Relaxed point defects in SiSe2 (Ibam)

Each is one defect in a periodic cell, named by the atoms that it adds and removes. Nearby atoms may have rearranged, and its site needn't be the most stable one. Unless it was free, the lattice is the bulk crystal's, which may come from another functional.

P in place of one Si atom (PSe32Si15, charge -1), relaxed in r2SCAN+rVV10:
48
Lattice="0 0 -11.6978 -11.9979 0 0 -5.999 9.5742 -5.8489" pbc="T T T"
Si -12.032 9.54 -16.119
Se -7.737 6.051 -14.874
Se -10.742 8.387 -14.632
Se -13.719 5.902 -14.549
Se -16.816 8.059 -14.212
Si -8.959 4.807 -13.398
Si -12.071 9.571 -13.194
Si -3.027 4.759 -13.06
Si -6.032 9.475 -12.972
Se -10.498 1.77 -12.111
Se -7.556 3.77 -11.915
Se -10.278 5.973 -11.928
Se -4.714 1.114 -11.737
Se -13.368 8.383 -11.739
Se -13.724 3.547 -11.624
Se -4.28 5.96 -11.569
Se -7.424 8.418 -11.516
Si -8.941 4.848 -10.459
Si -12.079 9.563 -10.269
Si -3.003 4.717 -10.144
P -11.459 0.189 -10.002
Se -10.232 3.602 -9.045
Se -7.71 6.046 -8.951
Se -7.351 1.163 -8.838
Se -10.77 8.354 -8.842
Se -4.288 3.504 -8.692
Se -13.717 5.898 -8.668
Se -16.728 8.421 -8.684
Se -1.14 1.161 -8.641
Si -9.009 4.811 -7.543
Si -12.04 9.53 -7.349
Si -3.013 4.7 -7.217
Se -7.735 3.619 -6.079
Se -10.304 6.02 -6.1
Se -4.801 1.198 -5.874
Se -13.321 8.341 -5.874
Se -4.294 5.919 -5.772
Se -10.771 1.175 -5.696
Se -13.75 3.492 -5.749
Se -6.827 8.626 -5.608
Si -9.022 4.83 -4.618
Si -3.029 4.719 -4.302
Si -0.079 0.005 -4.238
Se -10.231 3.569 -3.141
Se -7.35 1.159 -2.931
Se -1.386 1.173 -2.795
Se -4.351 3.59 -2.819
Si -11.792 0.298 -1.376

P in place of one Si atom (PSe64Si31, charge +1), relaxed in r2SCAN+rVV10:
96
Lattice="0 9.5742 -11.6978 0 9.5742 11.6978 11.9979 9.5742 0" pbc="T T T"
P 0.001 9.574 -10.238
Se 1.281 8.422 -8.829
Se 1.691 13.177 -8.771
Se 10.306 15.547 -8.773
Se 10.717 20.296 -8.829
Si 0 9.571 -7.265
Si 2.996 14.362 -7.309
Si 9.003 14.362 -7.31
Se 1.311 10.748 -5.87
Se 7.283 10.77 -5.851
Se 4.28 13.166 -5.851
Se 10.291 13.169 -5.85
Se 7.72 15.557 -5.851
Se 4.716 17.953 -5.85
Se 10.689 17.969 -5.867
Se 1.709 15.554 -5.849
Si 0.002 9.572 -4.375
Si 5.999 9.579 -4.387
Si 2.995 14.359 -4.387
Si 9.005 14.363 -4.388
Si 6 19.145 -4.387
Se 4.284 5.976 -2.924
Se 1.298 8.386 -2.938
Se 7.282 8.377 -2.927
Se 4.718 10.772 -2.923
Se 1.706 13.165 -2.926
Se 7.723 13.168 -2.922
Se 4.277 15.554 -2.921
Se 10.293 15.557 -2.927
Se 7.282 17.951 -2.923
Se 4.718 20.347 -2.926
Se 10.705 20.334 -2.94
Se 7.717 22.747 -2.924
Si 2.984 4.796 -1.463
Si 0.002 9.573 -1.464
Si 5.999 9.572 -1.464
Si 2.992 14.358 -1.464
Si 9.007 14.366 -1.465
Si 6 19.15 -1.463
Si 9.015 23.929 -1.463
Se 4.242 3.566 -0.004
Se 1.712 5.999 0
Se 4.717 8.381 0.002
Se 1.295 10.758 -0.007
Se 7.289 10.768 -0.003
Se 4.278 13.176 0.007
Se 10.31 13.18 -0.003
Se 1.688 15.542 -0.002
Se 7.721 15.547 0.005
Se 4.709 17.956 -0.002
Se 10.705 17.965 -0.007
Se 7.282 20.342 0.002
Se 10.287 22.724 -0.001
Se 7.756 25.157 -0.004
Se 10.718 27.573 0.049
Se 1.283 1.151 0.052
Si 2.983 4.789 1.46
Si 0.001 9.575 1.46
Si 6.001 9.576 1.462
Si 2.979 14.356 1.465
Si 9.019 14.366 1.464
Si 5.997 19.148 1.462
Si 9.016 23.933 1.459
Se 4.281 5.969 2.918
Se 1.296 8.391 2.927
Se 7.289 8.383 2.926
Se 4.718 10.771 2.923
Se 1.709 13.148 2.927
Se 7.76 13.143 2.927
Se 4.239 15.581 2.927
Se 10.289 15.576 2.925
Se 7.281 17.952 2.923
Se 4.709 20.34 2.927
Se 10.705 20.331 2.927
Se 7.718 22.752 2.918
Si 0.002 9.575 4.383
Si 5.999 9.577 4.388
Si 2.984 14.352 4.388
Si 9.016 14.372 4.387
Si 6 19.145 4.388
Se 4.285 13.173 5.848
Se 10.307 13.182 5.849
Se 7.716 15.553 5.847
Se 1.298 10.763 5.857
Se 7.284 10.771 5.851
Se 1.692 15.54 5.851
Se 4.716 17.951 5.851
Se 10.705 17.963 5.86
Si 0.003 9.578 7.295
Si 3 14.36 7.311
Si 9 14.363 7.31
Se 1.311 8.398 8.789
Se 1.692 13.181 8.773
Se 10.307 15.544 8.772
Se 10.693 20.332 8.788
Si 0.002 9.576 10.184

P in place of one Si atom (PSe64Si31, atomic moments summing to 0.6 μB), relaxed in r2SCAN+rVV10:
96
Lattice="0 9.5742 -11.6978 0 9.5742 11.6978 11.9979 9.5742 0" pbc="T T T"
P 0.005 9.573 -10.237
Se 1.704 13.171 -8.769
Se 10.291 15.552 -8.771
Se 1.317 8.363 -8.707
Se 10.687 20.324 -8.712
Si 0.002 9.555 -7.275
Si 2.989 14.37 -7.308
Si 9.006 14.354 -7.309
Se 4.282 13.179 -5.852
Se 7.71 15.543 -5.853
Se 1.292 10.757 -5.83
Se 7.284 10.767 -5.849
Se 10.284 13.163 -5.839
Se 1.711 15.562 -5.838
Se 10.704 17.942 -5.823
Se 4.713 17.957 -5.848
Si 0.001 9.565 -4.372
Si 5.999 9.573 -4.386
Si 2.996 14.362 -4.383
Si 8.997 14.361 -4.383
Si 5.999 19.151 -4.386
Se 4.28 5.977 -2.919
Se 1.293 8.377 -2.913
Se 7.287 8.383 -2.924
Se 4.712 10.764 -2.924
Se 1.712 13.159 -2.93
Se 7.712 13.179 -2.913
Se 4.279 15.548 -2.912
Se 10.283 15.562 -2.929
Se 7.286 17.958 -2.924
Se 4.708 20.339 -2.924
Se 10.708 20.333 -2.919
Se 7.721 22.747 -2.919
Si 2.989 4.788 -1.457
Si 0 9.57 -1.459
Si 6 9.574 -1.462
Si 2.986 14.354 -1.459
Si 9.007 14.37 -1.458
Si 5.996 19.148 -1.462
Si 9.011 23.937 -1.457
Se 1.315 1.206 -0.069
Se 10.683 27.545 -0.069
Se 4.271 3.594 0.01
Se 1.701 5.983 0.004
Se 4.714 8.381 0
Se 1.29 10.763 -0.002
Se 7.286 10.768 0
Se 4.279 13.169 0.003
Se 10.295 13.176 0.003
Se 1.699 15.549 0.004
Se 7.714 15.556 0.004
Se 4.709 17.957 0
Se 10.708 17.956 0.002
Se 7.283 20.341 0
Se 10.297 22.74 0.004
Se 7.73 25.133 0.008
Si 2.987 4.793 1.469
Si 0.001 9.575 1.46
Si 6 9.575 1.462
Si 2.984 14.354 1.464
Si 9.01 14.369 1.463
Si 5.997 19.149 1.462
Si 9.009 23.929 1.468
Se 4.28 5.984 2.929
Se 1.291 8.388 2.921
Se 7.289 8.385 2.925
Se 4.713 10.765 2.925
Se 1.701 13.162 2.929
Se 7.734 13.16 2.922
Se 4.268 15.556 2.922
Se 10.295 15.561 2.928
Se 7.285 17.958 2.925
Se 4.707 20.337 2.925
Se 10.705 20.339 2.916
Se 7.715 22.739 2.928
Si 6.001 9.574 4.387
Si 2.988 14.359 4.389
Si 9.011 14.362 4.388
Si 5.997 19.148 4.387
Si 11.997 19.153 4.377
Se 1.289 10.776 5.83
Se 7.288 10.767 5.849
Se 10.294 13.164 5.849
Se 1.705 15.557 5.849
Se 4.713 17.953 5.85
Se 10.708 17.962 5.837
Se 4.282 13.175 5.851
Se 7.718 15.548 5.85
Si 0 9.586 7.289
Si 2.99 14.361 7.315
Si 9.01 14.362 7.314
Se 1.29 8.393 8.747
Se 10.703 20.356 8.74
Se 1.707 13.162 8.781
Se 10.291 15.563 8.779
Si 11.996 19.167 10.192

S in place of one Si atom (SSe32Si15, charge -1, atomic moments summing to 0.6 μB), relaxed in r2SCAN+rVV10:
48
Lattice="0 0 -11.6978 -11.9979 0 0 -5.999 9.5742 -5.8489" pbc="T T T"
S -6.024 8.844 -16.314
Se -7.718 6.071 -14.701
Se -10.778 8.44 -14.588
Se -13.536 5.776 -14.415
Se -16.271 7.982 -14.236
Si -8.989 4.823 -13.267
Si -17.763 9.234 -13.261
Si -14.937 4.737 -12.935
Se -10.613 1.432 -11.991
Se -7.668 3.708 -11.773
Se -10.342 5.98 -11.826
Se -4.766 1.229 -11.661
Se -7.258 8.338 -11.746
Se -13.37 8.459 -11.671
Se -13.715 3.495 -11.455
Se -4.198 5.99 -11.5
Si -9.021 4.859 -10.338
Si -6.067 0.051 -10.205
Si -2.992 4.742 -10.03
Se -1.141 0.553 -9.05
Se -16.664 8.575 -8.957
Se -10.279 3.646 -8.868
Se -7.771 6.108 -8.892
Se -7.339 1.266 -8.753
Se -10.756 8.429 -8.749
Se -4.297 3.577 -8.555
Se -13.725 5.975 -8.572
Si -9.02 4.888 -7.418
Si -6.071 0.064 -7.281
Si -3.019 4.8 -7.107
Se -7.468 8.654 -6.358
Se -10.811 1.293 -6.108
Se -7.682 3.733 -5.972
Se -10.313 6.055 -5.932
Se -4.758 1.23 -5.814
Se -13.345 8.428 -5.815
Se -13.73 3.564 -5.696
Se -4.242 6.001 -5.595
Si -11.999 0.109 -4.567
Si -8.981 4.883 -4.484
Si -6.056 0.046 -4.359
Si -14.956 4.746 -4.175
Se -1.263 1.39 -3.182
Se -10.21 3.597 -3.054
Se -7.329 1.24 -2.89
Se -4.289 3.613 -2.709
Si -11.907 0.31 -1.668
Si -6.053 0.04 -1.431

S in place of one Si atom (SSe32Si15, charge +1, atomic moments summing to 0.6 μB), relaxed in r2SCAN+rVV10:
48
Lattice="0 0 -11.6978 -11.9979 0 0 -5.999 9.5742 -5.8489" pbc="T T T"
Si -12.01 9.538 -16.123
Se -10.712 8.351 -14.665
Se -16.717 8.495 -14.651
Se -7.628 5.946 -14.631
Se -13.948 6.142 -14.612
Si -9.002 4.786 -13.217
Si -3.082 4.769 -13.167
Si -12 9.539 -13.197
Si -17.979 9.564 -13.022
Se -10.497 1.266 -11.766
Se -7.786 3.492 -11.769
Se -13.673 3.648 -11.752
Se -4.745 1.189 -11.73
Se -4.408 5.853 -11.664
Se -10.246 5.999 -11.738
Se -13.262 8.328 -11.727
Se -7.228 8.329 -11.592
Si -8.995 4.758 -10.287
Si -11.989 9.546 -10.273
S -12.017 0.231 -10.162
Si -3.001 4.741 -10.244
Si -17.919 9.564 -10.177
Se -7.612 5.895 -8.867
Se -7.306 1.145 -8.808
Se -4.197 3.473 -8.766
Se -10.303 3.639 -8.784
Se -13.755 6 -8.802
Se -10.682 8.378 -8.808
Se -16.657 8.39 -8.681
Se -1.44 1.161 -8.487
Si -8.922 4.79 -7.361
Si -12 9.548 -7.352
Si -2.995 4.78 -7.325
Se -4.719 1.174 -5.893
Se -7.693 3.558 -5.887
Se -4.387 5.917 -5.903
Se -10.105 6.114 -5.918
Se -13.271 8.327 -5.896
Se -10.609 1.151 -5.794
Se -13.654 3.708 -5.811
Se -7.319 8.682 -5.803
Si -8.927 4.825 -4.442
Si -3.082 4.81 -4.396
Se -7.295 1.155 -2.97
Se -4.279 3.51 -2.951
Se -10.319 3.69 -3.025
Se -1.223 1.261 -2.941
Si -11.901 0.142 -1.477

S in place of one Si atom (SSe32Si15, charge +2), loosely relaxed in r2SCAN+rVV10:
48
Lattice="0 0 -11.6978 -11.9979 0 0 -5.999 9.5742 -5.8489" pbc="T T T"
Si -11.991 9.563 -16.319
Se -14.046 6.131 -14.98
Se -10.637 8.409 -14.877
Se -7.535 5.63 -14.533
Se -16.94 8.341 -13.989
Si -9.293 4.76 -13.367
Si -3.045 4.766 -13.442
Si -11.963 9.535 -13.398
Se -8.585 3.002 -11.989
Se -13.535 3.921 -11.954
Se -4.519 5.786 -11.988
Se -13.224 8.294 -11.955
Se -4.806 1.268 -11.947
Se -10.142 6.127 -11.769
Se -7.302 8.476 -10.953
Se -10.641 1.394 -10.938
Si -15.014 4.855 -10.51
Si -11.981 9.517 -10.477
Si -9.145 4.631 -10.363
S -0.1 0.085 -9.534
Se -7.354 5.38 -9.173
Se -4.048 3.369 -9.11
Se -7.301 1.126 -8.982
Se -13.961 6.207 -9.009
Se -10.668 8.389 -8.984
Se -10.492 3.903 -8.693
Se -16.585 8.47 -8.096
Se -1.261 1.449 -7.94
Si -3.033 4.748 -7.624
Si -8.755 4.77 -7.485
Si -12.011 9.552 -7.549
Si -12.026 0.067 -6.537
Se -13.534 3.702 -6.172
Se -4.702 1.159 -6.077
Se -4.499 5.62 -6.112
Se -9.59 6.413 -6.117
Se -13.223 8.299 -6.07
Se -7.777 3.437 -5.925
Se -7.192 8.504 -5.252
Se -10.551 1.137 -5.235
Si -3.089 4.627 -4.641
Si -8.87 4.894 -4.546
Si -11.88 0.053 -3.725
Se -10.656 4.109 -3.338
Se -7.326 1.102 -3.19
Se -4.111 3.284 -3.137
Se -1.127 1.333 -2.306
Si -11.826 0.182 -0.865

S in place of one Si atom (SSe32Si15, charge -2), loosely relaxed in r2SCAN+rVV10:
48
Lattice="0 0 -11.6978 -11.9979 0 0 -5.999 9.5742 -5.8489" pbc="T T T"
Se -6.432 8.956 -17.027
Si -12.176 9.433 -16.28
S -16.558 9.306 -15.791
Se -7.785 6.186 -15.073
Se -10.895 8.253 -14.813
Se -13.816 5.865 -14.421
Se -17.026 8.122 -13.97
Si -8.89 4.961 -13.491
Si -12.165 9.465 -13.348
Si -3.084 4.714 -12.908
Se -9.896 1.727 -12.171
Se -7.394 4.088 -12.003
Se -10.249 6.079 -12.014
Se -4.845 1.038 -11.856
Se -13.474 8.341 -11.859
Se -13.843 3.411 -11.489
Se -4.226 5.983 -11.393
Se -7.367 8.466 -11.348
Si -8.896 4.973 -10.533
Si -12.134 9.517 -10.429
Si -3.058 4.627 -9.989
Se -10.169 3.585 -9.235
Se -7.464 1.064 -8.975
Se -10.855 8.293 -8.985
Se -7.773 6.143 -8.923
Se -4.521 3.562 -8.598
Se -16.582 8.39 -8.643
Se -13.722 5.671 -8.475
Se -1.555 1.418 -8.342
Si -9.073 4.785 -7.636
Si -12.142 9.467 -7.505
Si -0.292 0.198 -7.104
Si -3.15 4.563 -7.062
Se -7.772 3.623 -6.16
Se -10.454 5.896 -6.191
Se -4.818 1.053 -6.072
Se -13.409 8.226 -6.066
Se -4.36 5.896 -5.654
Se -10.834 1.305 -5.646
Se -14.003 3.284 -5.571
Si -9.066 4.838 -4.706
Si -3.149 4.672 -4.158
Si -11.96 0.026 -4.139
Se -7.384 1.149 -3.1
Se -10.148 3.6 -3.131
Se -4.477 3.592 -2.638
Se -1.143 1.177 -2.548
Si -11.406 0.365 -1.251

As in place of one Si atom (AsSe32Si15, charge -1), relaxed in r2SCAN+rVV10:
48
Lattice="0 0 -11.6978 -11.9979 0 0 -5.999 9.5742 -5.8489" pbc="T T T"
As -17.313 9.567 -16.127
Si -12.041 9.57 -16.066
Se -7.723 6.054 -14.872
Se -10.743 8.432 -14.578
Se -13.622 5.807 -14.347
Se -16.647 7.897 -14.152
Si -8.993 4.814 -13.433
Si -5.945 9.391 -13.147
Si -2.987 4.73 -12.86
Se -10.667 1.692 -12.237
Se -10.334 5.967 -11.974
Se -7.637 3.733 -11.938
Se -4.739 1.138 -11.699
Se -13.397 8.405 -11.703
Se -7.453 8.432 -11.72
Se -13.731 3.519 -11.387
Se -4.262 5.957 -11.408
Si -8.991 4.867 -10.491
Si -3.023 4.726 -9.945
Se -10.267 3.654 -9.039
Se -7.74 6.095 -9.026
Se -0.998 1.079 -8.859
Se -16.753 8.429 -8.892
Se -7.355 1.202 -8.79
Se -10.812 8.361 -8.791
Se -4.322 3.538 -8.487
Se -13.747 5.928 -8.473
Si -9.007 4.874 -7.577
Si -6.087 0.026 -7.291
Si -12.073 9.545 -7.297
Si -3.03 4.723 -7.018
Se -7.711 3.685 -6.127
Se -10.285 6.075 -6.111
Se -10.796 1.2 -5.86
Se -6.946 8.443 -5.88
Se -4.83 1.221 -5.803
Se -13.341 8.36 -5.802
Se -13.74 3.487 -5.6
Se -4.274 5.916 -5.522
Si -8.995 4.872 -4.652
Si -6.117 -0.001 -4.37
Si -0.118 0.016 -4.439
Si -2.98 4.686 -4.102
Se -10.242 3.603 -3.222
Se -1.453 1.143 -2.983
Se -7.389 1.167 -2.879
Se -4.312 3.566 -2.622
Si -11.924 0.187 -1.573

As in place of one Si atom (AsSe64Si31, charge +1), relaxed in r2SCAN+rVV10:
96
Lattice="0 9.5742 -11.6978 0 9.5742 11.6978 11.9979 9.5742 0" pbc="T T T"
As 0.001 9.574 -10.237
Se 1.695 13.178 -8.778
Se 10.303 15.548 -8.779
Se 1.318 8.382 -8.709
Se 10.677 20.334 -8.71
Si 2.998 14.36 -7.312
Si 9.002 14.366 -7.312
Si -0.001 9.571 -7.207
Se 7.286 10.769 -5.851
Se 4.284 13.166 -5.853
Se 10.293 13.174 -5.856
Se 1.709 15.55 -5.853
Se 7.72 15.56 -5.851
Se 1.309 10.756 -5.813
Se 4.715 17.953 -5.85
Se 10.69 17.964 -5.807
Si 6 9.58 -4.387
Si 2.996 14.358 -4.389
Si 9.007 14.364 -4.39
Si 6 19.144 -4.387
Si 0.003 9.574 -4.331
Se 4.284 5.979 -2.928
Se 1.3 8.382 -2.901
Se 7.283 8.379 -2.926
Se 4.716 10.771 -2.925
Se 1.706 13.166 -2.928
Se 7.724 13.168 -2.926
Se 4.279 15.553 -2.924
Se 10.296 15.556 -2.927
Se 7.284 17.951 -2.924
Se 4.719 20.346 -2.926
Se 10.704 20.342 -2.902
Se 7.717 22.745 -2.928
Si 2.987 4.801 -1.464
Si 5.997 9.573 -1.464
Si 2.993 14.357 -1.466
Si 9.007 14.365 -1.467
Si 6.002 19.149 -1.463
Si 9.012 23.925 -1.463
Si 0.003 9.575 -1.44
Se 1.319 1.192 -0.065
Se 10.678 27.538 -0.068
Se 4.255 3.579 -0.007
Se 1.712 6.001 -0.002
Se 4.714 8.382 0.001
Se 1.298 10.767 0.006
Se 7.285 10.77 -0.002
Se 4.278 13.171 0.002
Se 10.309 13.182 -0.001
Se 1.689 15.538 -0.001
Se 7.72 15.551 -0.001
Se 4.713 17.953 -0.002
Se 10.704 17.959 0.006
Se 7.285 20.341 0.001
Se 10.287 22.724 -0.001
Se 7.743 25.144 -0.006
Si 2.987 4.794 1.457
Si 0.002 9.576 1.461
Si 5.998 9.576 1.462
Si 2.982 14.349 1.462
Si 9.016 14.372 1.461
Si 6 19.147 1.462
Si 9.011 23.929 1.458
Se 4.283 5.973 2.918
Se 1.3 8.385 2.914
Se 7.285 8.381 2.925
Se 4.715 10.77 2.924
Se 1.708 13.146 2.924
Se 7.747 13.158 2.924
Se 4.25 15.567 2.923
Se 10.291 15.578 2.921
Se 7.284 17.953 2.923
Se 4.713 20.341 2.926
Se 10.703 20.338 2.916
Se 7.717 22.751 2.92
Si 0.004 9.575 4.36
Si 5.997 9.577 4.387
Si 2.986 14.348 4.383
Si 9.014 14.378 4.383
Si 6.002 19.145 4.387
Se 1.301 10.772 5.82
Se 7.284 10.77 5.85
Se 4.285 13.17 5.847
Se 10.306 13.185 5.844
Se 1.692 15.537 5.846
Se 7.717 15.557 5.846
Se 10.709 17.956 5.826
Se 4.716 17.953 5.85
Si 0.007 9.58 7.252
Si 3.002 14.36 7.309
Si 8.998 14.363 7.308
Se 1.312 8.396 8.734
Se 10.696 20.339 8.728
Se 1.694 13.183 8.774
Se 10.306 15.542 8.773
Si 0.001 9.579 10.127

As in place of one Si atom (AsSe64Si31, atomic moments summing to 0.6 μB), relaxed in r2SCAN+rVV10:
96
Lattice="0 9.5742 -11.6978 0 9.5742 11.6978 11.9979 9.5742 0" pbc="T T T"
As 0.034 9.56 -10.323
Se 1.713 13.167 -8.832
Se 10.295 15.574 -8.83
Se 1.386 8.346 -8.664
Se 10.665 20.335 -8.681
Si 2.986 14.362 -7.359
Si 9.015 14.382 -7.359
Si 0.022 9.556 -7.293
Se 7.29 10.792 -5.859
Se 4.275 13.177 -5.891
Se 10.311 13.184 -5.91
Se 1.689 15.547 -5.899
Se 7.731 15.557 -5.881
Se 4.714 17.93 -5.855
Se 10.73 17.923 -5.851
Se 1.293 10.778 -5.846
Si 0.007 9.566 -4.407
Si 6.003 9.602 -4.396
Si 2.979 14.363 -4.431
Si 9.025 14.357 -4.431
Si 6.003 19.117 -4.391
Se 4.324 5.977 -2.963
Se 1.303 8.375 -2.958
Se 1.688 13.173 -2.969
Se 7.735 13.161 -2.974
Se 4.272 15.544 -2.965
Se 10.315 15.536 -2.961
Se 10.7 20.332 -2.968
Se 7.686 22.753 -2.955
Se 7.291 8.41 -2.937
Se 4.714 10.791 -2.932
Se 7.287 17.925 -2.926
Se 4.715 20.313 -2.933
Si 3.023 4.784 -1.512
Si 5.998 9.592 -1.471
Si 9.021 14.345 -1.503
Si 2.984 14.352 -1.503
Si 6.004 19.126 -1.468
Si 11.996 19.142 -1.518
Si 8.986 23.957 -1.513
Se 1.717 5.973 -0.065
Se 1.278 10.778 -0.071
Se 10.707 17.939 -0.072
Se 10.284 22.768 -0.06
Se 4.301 3.596 -0.04
Se 4.703 8.399 -0.018
Se 7.287 10.77 0.002
Se 10.301 13.146 -0.039
Se 4.275 13.155 -0.047
Se 1.714 15.547 -0.028
Se 7.727 15.525 -0.037
Se 4.722 17.942 0.005
Se 7.297 20.326 -0.017
Se 7.71 25.155 -0.047
Si 3 4.791 1.411
Si 9.01 14.33 1.426
Si 3.006 14.35 1.426
Si 11.991 19.146 1.375
Si 9.002 23.958 1.41
Si 5.994 9.573 1.456
Si 6.01 19.147 1.456
Se 1.282 8.369 2.82
Se 10.704 20.349 2.822
Se 4.272 5.988 2.883
Se 7.282 8.369 2.908
Se 4.709 10.752 2.931
Se 7.721 13.132 2.885
Se 1.719 13.168 2.898
Se 4.312 15.536 2.881
Se 10.287 15.528 2.892
Se 7.297 17.967 2.928
Se 4.725 20.354 2.908
Se 7.722 22.769 2.879
Si 8.991 14.341 4.349
Si 3.028 14.35 4.35
Si 11.994 19.147 4.267
Si 6.001 9.551 4.383
Si 6.006 19.167 4.38
Se 1.3 10.764 5.709
Se 10.696 17.957 5.715
Se 7.296 10.731 5.848
Se 4.325 13.158 5.806
Se 10.27 13.155 5.823
Se 1.749 15.547 5.815
Se 7.687 15.538 5.793
Se 4.717 17.98 5.844
Si 0.005 9.571 7.156
Si 3.045 14.356 7.268
Si 8.969 14.356 7.266
Se 1.292 8.359 8.594
Se 10.727 20.359 8.602
Se 1.743 13.165 8.716
Se 10.265 15.564 8.707
Si 0.016 9.573 10.043
Se 1.38 10.78 11.418
Se 10.656 17.941 11.426

Ta in place of one Si atom (Se32Si15Ta, charge -1), loosely relaxed in r2SCAN+rVV10:
48
Lattice="0 0 -11.6978 -11.9979 0 0 -5.999 9.5742 -5.8489" pbc="T T T"
Si -12.047 9.568 -16.099
Se -16.672 8.48 -14.787
Se -7.793 6.147 -14.626
Se -10.779 8.367 -14.634
Se -13.682 5.896 -14.535
Si -8.965 4.822 -13.166
Si -2.998 4.737 -13.076
Se -4.728 1.167 -11.701
Se -10.252 1.305 -11.745
Se -7.609 3.723 -11.687
Se -10.351 5.936 -11.712
Se -13.347 8.408 -11.702
Se -7.248 8.429 -11.747
Se -13.714 3.528 -11.613
Se -4.252 5.95 -11.605
Ta -0.211 0.01 -10.659
Si -9.002 4.823 -10.249
Si -3.001 4.729 -10.141
Se -7.333 1.202 -8.797
Se -1.523 1.173 -8.833
Se -10.244 3.574 -8.79
Se -7.815 6.112 -8.786
Se -10.741 8.398 -8.802
Se -16.716 8.53 -8.803
Se -4.341 3.591 -8.686
Se -13.695 5.896 -8.678
Si -0.046 0.014 -7.502
Si -6.056 0.005 -7.33
Si -9.045 4.855 -7.327
Si -3.006 4.726 -7.212
Se -10.743 1.253 -6.054
Se -4.753 1.192 -5.874
Se -7.689 3.743 -5.865
Se -10.451 5.909 -5.865
Se -13.313 8.374 -5.879
Se -13.742 3.493 -5.764
Se -4.257 5.95 -5.755
Se -7.378 7.722 -5.68
Si -11.965 0.116 -4.467
Si -6.042 0.018 -4.401
Si -9.015 4.896 -4.394
Si -2.993 4.726 -4.303
Se -1.163 1.405 -3
Se -7.307 1.221 -2.93
Se -10.194 3.586 -2.948
Se -4.319 3.579 -2.833
Si -6.027 0.006 -1.483
Si -11.797 0.343 -1.43

Ta in place of one Si atom (Se32Si15Ta, charge -3), loosely relaxed in r2SCAN+rVV10:
48
Lattice="0 0 -11.6978 -11.9979 0 0 -5.999 9.5742 -5.8489" pbc="T T T"
Ta -6.043 8.84 -15.781
Se -15.907 8.215 -14.993
Se -7.212 6.684 -14.915
Se -13.419 5.608 -14.799
Se -10.828 8.332 -14.411
Si -2.96 4.716 -13.37
Si -6.387 9.472 -13.362
Si -8.626 5.156 -12.73
Se -4.168 6.051 -11.952
Se -13.87 3.389 -11.869
Se -7.55 8.414 -11.657
Se -10.88 0.977 -11.624
Se -4.66 1.135 -11.481
Se -13.401 8.487 -11.481
Se -10.689 5.625 -11.441
Se -7.991 3.229 -11.318
Si -3.053 4.735 -10.453
Si -9.309 4.543 -10.06
Si -6.039 0.02 -10.045
Se -1.402 1.29 -8.989
Se -4.463 3.722 -8.967
Se -13.642 5.816 -9.01
Se -7.962 5.991 -8.86
Se -16.768 8.404 -8.935
Se -7.261 1.289 -8.591
Se -10.765 8.378 -8.616
Se -10.408 3.502 -8.353
Si -3.001 4.732 -7.531
Si -6.051 9.56 -7.358
Si -9.026 4.895 -7.2
Si -6.072 0.021 -7.117
Se -7.419 8.207 -6.238
Se -10.847 0.998 -6.14
Se -13.786 3.423 -6.104
Se -4.06 6.087 -6.036
Se -7.517 3.902 -5.819
Se -4.749 1.197 -5.679
Se -10.249 6.133 -5.726
Se -13.364 8.48 -5.683
Si -14.905 4.738 -4.601
Si -0.08 0.015 -4.523
Si -8.613 5.289 -4.323
Si -6.043 0.049 -4.186
Se -4.366 3.709 -3.163
Se -1.119 1.393 -3.03
Se -9.732 4.035 -2.838
Se -7.246 1.296 -2.697
Si -5.988 0.025 -1.27

Ta in place of one Si atom (Se32Si15Ta, charge -2, atomic moments summing to 0.6 μB), loosely relaxed in r2SCAN+rVV10:
48
Lattice="0 0 -11.6978 -11.9979 0 0 -5.999 9.5742 -5.8489" pbc="T T T"
Ta -6.113 9.409 -16.53
Si -12.032 9.564 -16.097
Se -7.818 6.175 -14.654
Se -13.662 5.897 -14.605
Se -16.687 8.397 -14.605
Se -10.76 8.378 -14.622
Si -8.946 4.843 -13.15
Si -14.996 4.789 -13.119
Se -4.714 1.156 -11.706
Se -10.232 1.264 -11.747
Se -13.738 3.544 -11.676
Se -7.58 3.748 -11.667
Se -10.342 5.944 -11.686
Se -13.354 8.416 -11.707
Se -4.238 6.02 -11.649
Se -7.281 8.454 -11.648
Si -8.981 4.835 -10.228
Si -2.999 4.759 -10.205
Se -1.398 1.121 -8.897
Se -7.331 1.199 -8.805
Se -10.217 3.546 -8.799
Se -4.338 3.609 -8.754
Se -10.743 8.398 -8.806
Se -16.757 8.58 -8.775
Se -13.679 5.899 -8.727
Se -7.831 6.128 -8.735
Si -0.039 0.033 -7.425
Si -6.056 0.011 -7.33
Si -3.007 4.733 -7.268
Si -9.055 4.827 -7.309
Si -12.024 9.57 -7.324
Se -10.735 1.312 -5.957
Se -4.765 1.202 -5.865
Se -13.297 8.358 -5.868
Se -13.776 3.47 -5.815
Se -7.704 3.708 -5.846
Se -10.494 5.837 -5.848
Se -4.252 5.974 -5.82
Se -7.383 7.575 -5.699
Si -6.051 0.02 -4.396
Si -11.987 0.168 -4.434
Si -3.001 4.743 -4.364
Si -9.031 4.869 -4.374
Se -1.19 1.496 -3.018
Se -7.32 1.207 -2.916
Se -10.178 3.562 -2.896
Se -4.35 3.65 -2.871
Si -11.891 0.383 -1.412
